Relaxed structures from a DFT study of Mo(NH)(PF3)3 adsorbed on Mo/N-terminated β-Mo2N(001)

They can include metastable forms and reference structures, such as a clean host or a free molecule. Learned potentials proposed many of the starting structures, and made any amorphous part.

A slab (F9HMo109N55P3), relaxed in rev-vdW-DF2 with the first 108 atoms held:
177
Lattice="12.7318 0 0 0 12.7318 0 0 0 30" pbc="T T F"
Mo 2.132 0 6
Mo 6.376 0 6
Mo 10.62 0 6
Mo 2.132 4.244 6
Mo 6.376 4.244 6
Mo 10.62 4.244 6
Mo 2.132 8.488 6
Mo 6.376 8.488 6
Mo 10.62 8.488 6
N 0.01 0 6.094
N 4.254 0 6.094
N 8.498 0 6.094
N 0.01 4.244 6.094
N 4.254 4.244 6.094
N 8.498 4.244 6.094
N 0.01 8.488 6.094
N 4.254 8.488 6.094
N 8.498 8.488 6.094
Mo 0.01 2.122 6.189
Mo 4.254 2.122 6.189
Mo 8.498 2.122 6.189
Mo 0.01 6.366 6.189
Mo 4.254 6.366 6.189
Mo 8.498 6.366 6.189
Mo 0.01 10.61 6.189
Mo 4.254 10.61 6.189
Mo 8.498 10.61 6.189
Mo 2.132 2.122 7.997
Mo 6.376 2.122 7.997
Mo 10.62 2.122 7.997
Mo 2.132 6.366 7.997
Mo 6.376 6.366 7.997
Mo 10.62 6.366 7.997
Mo 2.132 10.61 7.997
Mo 6.376 10.61 7.997
Mo 10.62 10.61 7.997
N 2.132 0 8.091
N 6.376 0 8.091
N 10.62 0 8.091
N 2.132 4.244 8.091
N 6.376 4.244 8.091
N 10.62 4.244 8.091
N 2.132 8.488 8.091
N 6.376 8.488 8.091
N 10.62 8.488 8.091
Mo 0.01 0 8.185
Mo 4.254 0 8.185
Mo 8.498 0 8.185
Mo 0.01 4.244 8.185
Mo 4.254 4.244 8.185
Mo 8.498 4.244 8.185
Mo 0.01 8.488 8.185
Mo 4.254 8.488 8.185
Mo 8.498 8.488 8.185
Mo 0.01 2.122 9.993
Mo 4.254 2.122 9.993
Mo 8.498 2.122 9.993
Mo 0.01 6.366 9.993
Mo 4.254 6.366 9.993
Mo 8.498 6.366 9.993
Mo 0.01 10.61 9.993
Mo 4.254 10.61 9.993
Mo 8.498 10.61 9.993
N 2.132 2.122 10.088
N 6.376 2.122 10.088
N 10.62 2.122 10.088
N 2.132 6.366 10.088
N 6.376 6.366 10.088
N 10.62 6.366 10.088
N 2.132 10.61 10.088
N 6.376 10.61 10.088
N 10.62 10.61 10.088
Mo 2.132 0 10.182
Mo 6.376 0 10.182
Mo 10.62 0 10.182
Mo 2.132 4.244 10.182
Mo 6.376 4.244 10.182
Mo 10.62 4.244 10.182
Mo 2.132 8.488 10.182
Mo 6.376 8.488 10.182
Mo 10.62 8.488 10.182
Mo 0.01 0 11.99
Mo 4.254 0 11.99
Mo 8.498 0 11.99
Mo 0.01 4.244 11.99
Mo 4.254 4.244 11.99
Mo 8.498 4.244 11.99
Mo 0.01 8.488 11.99
Mo 4.254 8.488 11.99
Mo 8.498 8.488 11.99
N 0.01 2.122 12.084
N 4.254 2.122 12.084
N 8.498 2.122 12.084
N 0.01 6.366 12.084
N 4.254 6.366 12.084
N 8.498 6.366 12.084
N 0.01 10.61 12.084
N 4.254 10.61 12.084
N 8.498 10.61 12.084
Mo 2.132 2.122 12.178
Mo 6.376 2.122 12.178
Mo 10.62 2.122 12.178
Mo 2.132 6.366 12.178
Mo 6.376 6.366 12.178
Mo 10.62 6.366 12.178
Mo 2.132 10.61 12.178
Mo 6.376 10.61 12.178
Mo 10.62 10.61 12.178
Mo 10.64 12.716 13.872
N 8.498 4.258 14.038
Mo 10.624 8.422 13.974
N 0.018 8.484 14.028
N 0.022 0.005 14.061
N 8.54 0.019 14.148
N 0.004 4.248 14.061
Mo 2.128 4.224 14.147
Mo 6.361 4.245 14.138
N 4.249 4.251 14.058
N 4.267 8.51 14.072
N 8.518 8.503 14.087
N 4.282 12.726 14.066
Mo 8.479 2.144 14.228
Mo 10.623 4.273 14.15
Mo 8.513 6.354 14.245
Mo 2.113 8.515 14.173
Mo 6.42 8.539 14.189
Mo 0.102 10.614 14.225
Mo 8.515 10.634 14.225
Mo 2.128 12.718 14.161
Mo 6.42 12.688 14.204
Mo 0.054 2.119 14.251
Mo 4.243 2.128 14.258
Mo 4.254 6.383 14.262
Mo 12.688 6.372 14.277
Mo 4.251 10.615 14.276
N 10.677 0.013 15.868
Mo 6.348 6.346 15.949
Mo 2.112 2.145 15.979
Mo 10.513 2.082 16.009
Mo 6.355 2.172 15.963
Mo 8.505 4.243 16.019
Mo 12.699 4.232 16.049
Mo 2.127 6.35 15.956
Mo 10.601 6.383 15.96
Mo 2.106 10.637 15.989
Mo 10.641 10.551 15.957
Mo 0.101 0.026 16.103
Mo 4.247 0.077 16.053
Mo 4.239 4.274 16.055
Mo 4.222 8.422 16.06
N 10.641 8.434 16.072
Mo 0.057 8.527 16.057
Mo 8.373 0.064 16.202
Mo 8.37 8.537 16.158
Mo 6.339 10.608 16.162
N 2.192 0.035 16.346
N 2.107 4.246 16.311
N 6.372 4.258 16.32
N 10.597 4.264 16.332
N 6.275 8.422 16.327
N 2.143 8.482 16.329
N 6.28 0.102 16.364
P 8.612 10.674 17.398
N 9.488 1.226 17.659
F 8.596 7.66 17.905
Mo 10.82 12.344 17.911
F 5.579 10.619 17.966
F 12.522 9.144 18.229
F 1.438 10.81 18.227
H 9.024 1.752 18.407
P 12.483 10.864 18.52
F 8.386 10.432 18.994
F 0.033 10.605 20.071
P 10.513 12.515 20.28
F 9.299 0.708 20.708
F 11.621 0.454 21.184
F 10.205 11.287 21.208

A slab (F9HMo109N55P3), relaxed in rev-vdW-DF2 with the first 108 atoms held:
177
Lattice="12.7318 0 0 0 12.7318 0 0 0 30" pbc="T T F"
Mo 2.132 0 6
Mo 6.376 0 6
Mo 10.62 0 6
Mo 2.132 4.244 6
Mo 6.376 4.244 6
Mo 10.62 4.244 6
Mo 2.132 8.488 6
Mo 6.376 8.488 6
Mo 10.62 8.488 6
N 0.01 0 6.094
N 4.254 0 6.094
N 8.498 0 6.094
N 0.01 4.244 6.094
N 4.254 4.244 6.094
N 8.498 4.244 6.094
N 0.01 8.488 6.094
N 4.254 8.488 6.094
N 8.498 8.488 6.094
Mo 0.01 2.122 6.189
Mo 4.254 2.122 6.189
Mo 8.498 2.122 6.189
Mo 0.01 6.366 6.189
Mo 4.254 6.366 6.189
Mo 8.498 6.366 6.189
Mo 0.01 10.61 6.189
Mo 4.254 10.61 6.189
Mo 8.498 10.61 6.189
Mo 2.132 2.122 7.997
Mo 6.376 2.122 7.997
Mo 10.62 2.122 7.997
Mo 2.132 6.366 7.997
Mo 6.376 6.366 7.997
Mo 10.62 6.366 7.997
Mo 2.132 10.61 7.997
Mo 6.376 10.61 7.997
Mo 10.62 10.61 7.997
N 2.132 0 8.091
N 6.376 0 8.091
N 10.62 0 8.091
N 2.132 4.244 8.091
N 6.376 4.244 8.091
N 10.62 4.244 8.091
N 2.132 8.488 8.091
N 6.376 8.488 8.091
N 10.62 8.488 8.091
Mo 0.01 0 8.185
Mo 4.254 0 8.185
Mo 8.498 0 8.185
Mo 0.01 4.244 8.185
Mo 4.254 4.244 8.185
Mo 8.498 4.244 8.185
Mo 0.01 8.488 8.185
Mo 4.254 8.488 8.185
Mo 8.498 8.488 8.185
Mo 0.01 2.122 9.993
Mo 4.254 2.122 9.993
Mo 8.498 2.122 9.993
Mo 0.01 6.366 9.993
Mo 4.254 6.366 9.993
Mo 8.498 6.366 9.993
Mo 0.01 10.61 9.993
Mo 4.254 10.61 9.993
Mo 8.498 10.61 9.993
N 2.132 2.122 10.088
N 6.376 2.122 10.088
N 10.62 2.122 10.088
N 2.132 6.366 10.088
N 6.376 6.366 10.088
N 10.62 6.366 10.088
N 2.132 10.61 10.088
N 6.376 10.61 10.088
N 10.62 10.61 10.088
Mo 2.132 0 10.182
Mo 6.376 0 10.182
Mo 10.62 0 10.182
Mo 2.132 4.244 10.182
Mo 6.376 4.244 10.182
Mo 10.62 4.244 10.182
Mo 2.132 8.488 10.182
Mo 6.376 8.488 10.182
Mo 10.62 8.488 10.182
Mo 0.01 0 11.99
Mo 4.254 0 11.99
Mo 8.498 0 11.99
Mo 0.01 4.244 11.99
Mo 4.254 4.244 11.99
Mo 8.498 4.244 11.99
Mo 0.01 8.488 11.99
Mo 4.254 8.488 11.99
Mo 8.498 8.488 11.99
N 0.01 2.122 12.084
N 4.254 2.122 12.084
N 8.498 2.122 12.084
N 0.01 6.366 12.084
N 4.254 6.366 12.084
N 8.498 6.366 12.084
N 0.01 10.61 12.084
N 4.254 10.61 12.084
N 8.498 10.61 12.084
Mo 2.132 2.122 12.178
Mo 6.376 2.122 12.178
Mo 10.62 2.122 12.178
Mo 2.132 6.366 12.178
Mo 6.376 6.366 12.178
Mo 10.62 6.366 12.178
Mo 2.132 10.61 12.178
Mo 6.376 10.61 12.178
Mo 10.62 10.61 12.178
Mo 6.384 8.523 13.944
N 4.256 4.233 14.043
N 8.504 4.233 14.035
N 8.502 8.489 14.047
N 0.008 0.006 14.058
N 4.252 0.009 14.056
Mo 6.378 4.17 14.071
N 0.011 4.255 14.071
N 0.022 8.492 14.074
N 4.273 8.492 14.098
Mo 2.126 12.726 14.15
N 8.493 12.729 14.06
Mo 10.617 12.724 14.143
Mo 6.375 0.001 14.16
Mo 2.143 4.262 14.167
Mo 10.607 4.255 14.169
Mo 4.221 6.37 14.242
Mo 8.541 6.374 14.243
Mo 2.165 8.467 14.187
Mo 10.61 8.475 14.165
Mo 4.238 10.625 14.241
Mo 8.565 10.605 14.237
Mo -0.001 2.135 14.261
Mo 4.275 2.128 14.273
Mo 8.475 2.122 14.276
Mo 0.023 6.375 14.273
Mo 0.01 10.624 14.262
Mo 6.398 6.32 15.85
Mo 4.261 0.02 16.048
Mo 2.122 2.122 15.963
Mo 6.381 2.1 15.984
Mo 10.622 2.117 15.97
Mo 2.111 6.37 15.979
Mo 10.619 6.378 15.986
N 6.415 8.409 15.984
Mo 2.112 10.638 15.964
Mo 10.62 10.629 15.975
Mo 0.007 0.058 16.057
Mo 0.011 4.219 16.066
Mo 4.24 4.296 16.058
Mo 8.488 4.292 16.058
Mo 0.019 8.523 16.062
Mo 8.594 8.546 16.063
Mo 4.154 8.568 16.142
Mo 6.282 10.555 16.101
Mo 8.475 12.712 16.055
N 6.362 4.19 16.2
N 2.133 0.007 16.32
N 10.609 0 16.311
N 2.123 4.248 16.329
N 10.619 4.246 16.317
N 10.679 8.511 16.347
N 6.369 12.72 16.339
N 2.078 8.502 16.38
N 5.06 9.768 17.612
Mo 6.386 8.097 18.07
F 8.171 4.952 18.288
H 4.568 10.33 18.312
F 4.528 5.127 18.354
F 9.695 6.742 18.435
P 8.062 6.607 18.654
P 4.887 6.645 18.981
F 3.337 7.026 19.148
P 6.869 9.15 20.104
F 8.241 6.282 20.207
F 5.075 6.032 20.433
F 8.333 9.673 20.419
F 6.106 10.516 20.375
F 6.613 8.478 21.509

A slab (F9HMo109N55P3), relaxed in rev-vdW-DF2 with the first 108 atoms held:
177
Lattice="12.7318 0 0 0 12.7318 0 0 0 30" pbc="T T F"
Mo 2.132 0 6
Mo 6.376 0 6
Mo 10.62 0 6
Mo 2.132 4.244 6
Mo 6.376 4.244 6
Mo 10.62 4.244 6
Mo 2.132 8.488 6
Mo 6.376 8.488 6
Mo 10.62 8.488 6
N 0.01 0 6.094
N 4.254 0 6.094
N 8.498 0 6.094
N 0.01 4.244 6.094
N 4.254 4.244 6.094
N 8.498 4.244 6.094
N 0.01 8.488 6.094
N 4.254 8.488 6.094
N 8.498 8.488 6.094
Mo 0.01 2.122 6.189
Mo 4.254 2.122 6.189
Mo 8.498 2.122 6.189
Mo 0.01 6.366 6.189
Mo 4.254 6.366 6.189
Mo 8.498 6.366 6.189
Mo 0.01 10.61 6.189
Mo 4.254 10.61 6.189
Mo 8.498 10.61 6.189
Mo 2.132 2.122 7.997
Mo 6.376 2.122 7.997
Mo 10.62 2.122 7.997
Mo 2.132 6.366 7.997
Mo 6.376 6.366 7.997
Mo 10.62 6.366 7.997
Mo 2.132 10.61 7.997
Mo 6.376 10.61 7.997
Mo 10.62 10.61 7.997
N 2.132 0 8.091
N 6.376 0 8.091
N 10.62 0 8.091
N 2.132 4.244 8.091
N 6.376 4.244 8.091
N 10.62 4.244 8.091
N 2.132 8.488 8.091
N 6.376 8.488 8.091
N 10.62 8.488 8.091
Mo 0.01 0 8.185
Mo 4.254 0 8.185
Mo 8.498 0 8.185
Mo 0.01 4.244 8.185
Mo 4.254 4.244 8.185
Mo 8.498 4.244 8.185
Mo 0.01 8.488 8.185
Mo 4.254 8.488 8.185
Mo 8.498 8.488 8.185
Mo 0.01 2.122 9.993
Mo 4.254 2.122 9.993
Mo 8.498 2.122 9.993
Mo 0.01 6.366 9.993
Mo 4.254 6.366 9.993
Mo 8.498 6.366 9.993
Mo 0.01 10.61 9.993
Mo 4.254 10.61 9.993
Mo 8.498 10.61 9.993
N 2.132 2.122 10.088
N 6.376 2.122 10.088
N 10.62 2.122 10.088
N 2.132 6.366 10.088
N 6.376 6.366 10.088
N 10.62 6.366 10.088
N 2.132 10.61 10.088
N 6.376 10.61 10.088
N 10.62 10.61 10.088
Mo 2.132 0 10.182
Mo 6.376 0 10.182
Mo 10.62 0 10.182
Mo 2.132 4.244 10.182
Mo 6.376 4.244 10.182
Mo 10.62 4.244 10.182
Mo 2.132 8.488 10.182
Mo 6.376 8.488 10.182
Mo 10.62 8.488 10.182
Mo 0.01 0 11.99
Mo 4.254 0 11.99
Mo 8.498 0 11.99
Mo 0.01 4.244 11.99
Mo 4.254 4.244 11.99
Mo 8.498 4.244 11.99
Mo 0.01 8.488 11.99
Mo 4.254 8.488 11.99
Mo 8.498 8.488 11.99
N 0.01 2.122 12.084
N 4.254 2.122 12.084
N 8.498 2.122 12.084
N 0.01 6.366 12.084
N 4.254 6.366 12.084
N 8.498 6.366 12.084
N 0.01 10.61 12.084
N 4.254 10.61 12.084
N 8.498 10.61 12.084
Mo 2.132 2.122 12.178
Mo 6.376 2.122 12.178
Mo 10.62 2.122 12.178
Mo 2.132 6.366 12.178
Mo 6.376 6.366 12.178
Mo 10.62 6.366 12.178
Mo 2.132 10.61 12.178
Mo 6.376 10.61 12.178
Mo 10.62 10.61 12.178
Mo 2.145 8.514 13.929
N 0.011 4.238 14.049
N 4.257 4.236 14.037
N 4.253 8.489 14.048
N 0.007 0.008 14.052
N 4.249 0.001 14.059
N 8.495 0.004 14.058
Mo 2.138 4.176 14.102
N 8.496 4.254 14.067
N 0.028 8.492 14.105
N 8.509 8.489 14.075
Mo 6.373 12.727 14.145
Mo 10.613 12.724 14.148
Mo 2.132 0.008 14.154
Mo 6.364 4.254 14.163
Mo 10.618 4.264 14.159
Mo 4.29 6.373 14.25
Mo 12.711 6.37 14.247
Mo 6.37 8.473 14.158
Mo 10.656 8.466 14.196
Mo 4.318 10.608 14.236
Mo 12.728 10.622 14.242
Mo 0.029 2.12 14.261
Mo 4.233 2.127 14.278
Mo 8.478 2.133 14.261
Mo 8.512 6.374 14.273
Mo 8.497 10.621 14.264
Mo 2.115 6.321 15.893
Mo 0.018 0.016 16.044
Mo 2.123 2.098 15.989
Mo 6.376 2.124 15.973
Mo 10.607 2.119 15.958
Mo 12.727 4.25 16.037
Mo 6.361 6.373 15.991
Mo 10.619 6.363 15.989
N 2.158 8.42 15.963
Mo 6.378 10.628 15.972
Mo 10.601 10.631 15.967
Mo 8.495 0.054 16.057
Mo 8.512 4.221 16.062
Mo 4.214 4.297 16.066
Mo 8.522 8.515 16.063
Mo 4.37 8.55 16.061
Mo 2.03 10.574 16.081
Mo 4.24 12.718 16.053
N 2.102 4.189 16.249
Mo 12.662 8.563 16.156
N 6.369 0.001 16.315
N 10.623 0.004 16.317
N 6.366 4.244 16.301
N 10.619 4.245 16.333
N 6.451 8.511 16.338
N 2.13 12.725 16.334
N 10.579 8.494 16.394
N 0.846 9.792 17.618
Mo 2.304 8.24 18.041
F 3.928 4.973 18.282
H 0.343 10.349 18.314
F 5.529 6.691 18.373
P 3.879 6.647 18.614
F 0.459 5.643 19.291
P 0.866 7.169 19.521
F 4.943 9.87 19.492
P 3.377 9.602 19.585
F 12.12 7.743 19.669
F 2.919 11.125 19.656
F 4.071 6.342 20.17
F 1.175 7.017 21.066
F 3.356 9.318 21.142

A slab (F9HMo109N55P3), relaxed in rev-vdW-DF2 with the first 108 atoms held:
177
Lattice="12.7318 0 0 0 12.7318 0 0 0 30" pbc="T T F"
Mo 2.132 0 6
Mo 6.376 0 6
Mo 10.62 0 6
Mo 2.132 4.244 6
Mo 6.376 4.244 6
Mo 10.62 4.244 6
Mo 2.132 8.488 6
Mo 6.376 8.488 6
Mo 10.62 8.488 6
N 0.01 0 6.094
N 4.254 0 6.094
N 8.498 0 6.094
N 0.01 4.244 6.094
N 4.254 4.244 6.094
N 8.498 4.244 6.094
N 0.01 8.488 6.094
N 4.254 8.488 6.094
N 8.498 8.488 6.094
Mo 0.01 2.122 6.189
Mo 4.254 2.122 6.189
Mo 8.498 2.122 6.189
Mo 0.01 6.366 6.189
Mo 4.254 6.366 6.189
Mo 8.498 6.366 6.189
Mo 0.01 10.61 6.189
Mo 4.254 10.61 6.189
Mo 8.498 10.61 6.189
Mo 2.132 2.122 7.997
Mo 6.376 2.122 7.997
Mo 10.62 2.122 7.997
Mo 2.132 6.366 7.997
Mo 6.376 6.366 7.997
Mo 10.62 6.366 7.997
Mo 2.132 10.61 7.997
Mo 6.376 10.61 7.997
Mo 10.62 10.61 7.997
N 2.132 0 8.091
N 6.376 0 8.091
N 10.62 0 8.091
N 2.132 4.244 8.091
N 6.376 4.244 8.091
N 10.62 4.244 8.091
N 2.132 8.488 8.091
N 6.376 8.488 8.091
N 10.62 8.488 8.091
Mo 0.01 0 8.185
Mo 4.254 0 8.185
Mo 8.498 0 8.185
Mo 0.01 4.244 8.185
Mo 4.254 4.244 8.185
Mo 8.498 4.244 8.185
Mo 0.01 8.488 8.185
Mo 4.254 8.488 8.185
Mo 8.498 8.488 8.185
Mo 0.01 2.122 9.993
Mo 4.254 2.122 9.993
Mo 8.498 2.122 9.993
Mo 0.01 6.366 9.993
Mo 4.254 6.366 9.993
Mo 8.498 6.366 9.993
Mo 0.01 10.61 9.993
Mo 4.254 10.61 9.993
Mo 8.498 10.61 9.993
N 2.132 2.122 10.088
N 6.376 2.122 10.088
N 10.62 2.122 10.088
N 2.132 6.366 10.088
N 6.376 6.366 10.088
N 10.62 6.366 10.088
N 2.132 10.61 10.088
N 6.376 10.61 10.088
N 10.62 10.61 10.088
Mo 2.132 0 10.182
Mo 6.376 0 10.182
Mo 10.62 0 10.182
Mo 2.132 4.244 10.182
Mo 6.376 4.244 10.182
Mo 10.62 4.244 10.182
Mo 2.132 8.488 10.182
Mo 6.376 8.488 10.182
Mo 10.62 8.488 10.182
Mo 0.01 0 11.99
Mo 4.254 0 11.99
Mo 8.498 0 11.99
Mo 0.01 4.244 11.99
Mo 4.254 4.244 11.99
Mo 8.498 4.244 11.99
Mo 0.01 8.488 11.99
Mo 4.254 8.488 11.99
Mo 8.498 8.488 11.99
N 0.01 2.122 12.084
N 4.254 2.122 12.084
N 8.498 2.122 12.084
N 0.01 6.366 12.084
N 4.254 6.366 12.084
N 8.498 6.366 12.084
N 0.01 10.61 12.084
N 4.254 10.61 12.084
N 8.498 10.61 12.084
Mo 2.132 2.122 12.178
Mo 6.376 2.122 12.178
Mo 10.62 2.122 12.178
Mo 2.132 6.366 12.178
Mo 6.376 6.366 12.178
Mo 10.62 6.366 12.178
Mo 2.132 10.61 12.178
Mo 6.376 10.61 12.178
Mo 10.62 10.61 12.178
Mo 6.363 4.219 13.93
N 4.256 4.242 14.047
N 4.251 8.495 14.037
N 8.497 8.494 14.049
Mo 2.135 0.006 14.145
N 4.259 -0.001 14.059
Mo 10.627 0.009 14.148
N 8.481 4.24 14.105
N 12.73 4.243 14.075
N 0.012 8.478 14.067
Mo 6.37 8.555 14.102
N 0.013 12.728 14.058
N 8.501 12.725 14.052
Mo 4.189 2.123 14.235
Mo 8.51 2.11 14.243
Mo 2.137 4.26 14.158
Mo 10.584 4.266 14.196
Mo 8.527 6.361 14.248
Mo 2.144 8.478 14.163
Mo 10.622 8.468 14.159
Mo 6.376 12.724 14.154
Mo 0.011 2.111 14.263
Mo 4.217 6.359 14.251
Mo 12.73 6.357 14.274
Mo 0.03 10.599 14.261
Mo 4.274 10.605 14.277
Mo 8.478 10.612 14.261
Mo 6.392 6.411 15.9
Mo 2.13 2.103 15.971
Mo 10.639 2.101 15.966
N 6.35 4.313 15.965
Mo 2.147 6.36 15.992
Mo 10.619 6.369 15.99
Mo 8.513 8.48 16.037
Mo 2.132 10.608 15.973
Mo 6.385 10.635 15.989
Mo 10.632 10.613 15.957
Mo 8.491 12.715 16.044
Mo 4.268 0.011 16.053
Mo 6.482 2.157 16.078
Mo 4.137 4.176 16.059
Mo 12.716 4.216 16.064
Mo 4.295 8.435 16.065
Mo 12.727 8.51 16.062
Mo 0.012 12.676 16.057
Mo 8.577 4.17 16.157
N 6.407 8.545 16.249
N 2.139 0 16.316
N 6.378 0.008 16.333
N 2.057 4.221 16.337
N 2.141 8.489 16.301
N 10.621 8.488 16.333
N 10.617 12.728 16.317
N 10.661 4.238 16.395
N 7.656 2.935 17.619
Mo 6.2 4.487 18.042
H 8.164 2.38 18.314
F 4.585 7.775 18.283
F 2.999 6.046 18.38
P 4.647 6.101 18.618
F 3.462 2.901 19.362
F 5.432 1.559 19.517
P 5.037 3.103 19.494
F 8.07 6.977 19.455
P 7.619 5.458 19.617
F 9.073 4.834 19.777
F 4.463 6.413 20.174
F 5.032 3.322 21.064
F 7.268 5.554 21.156
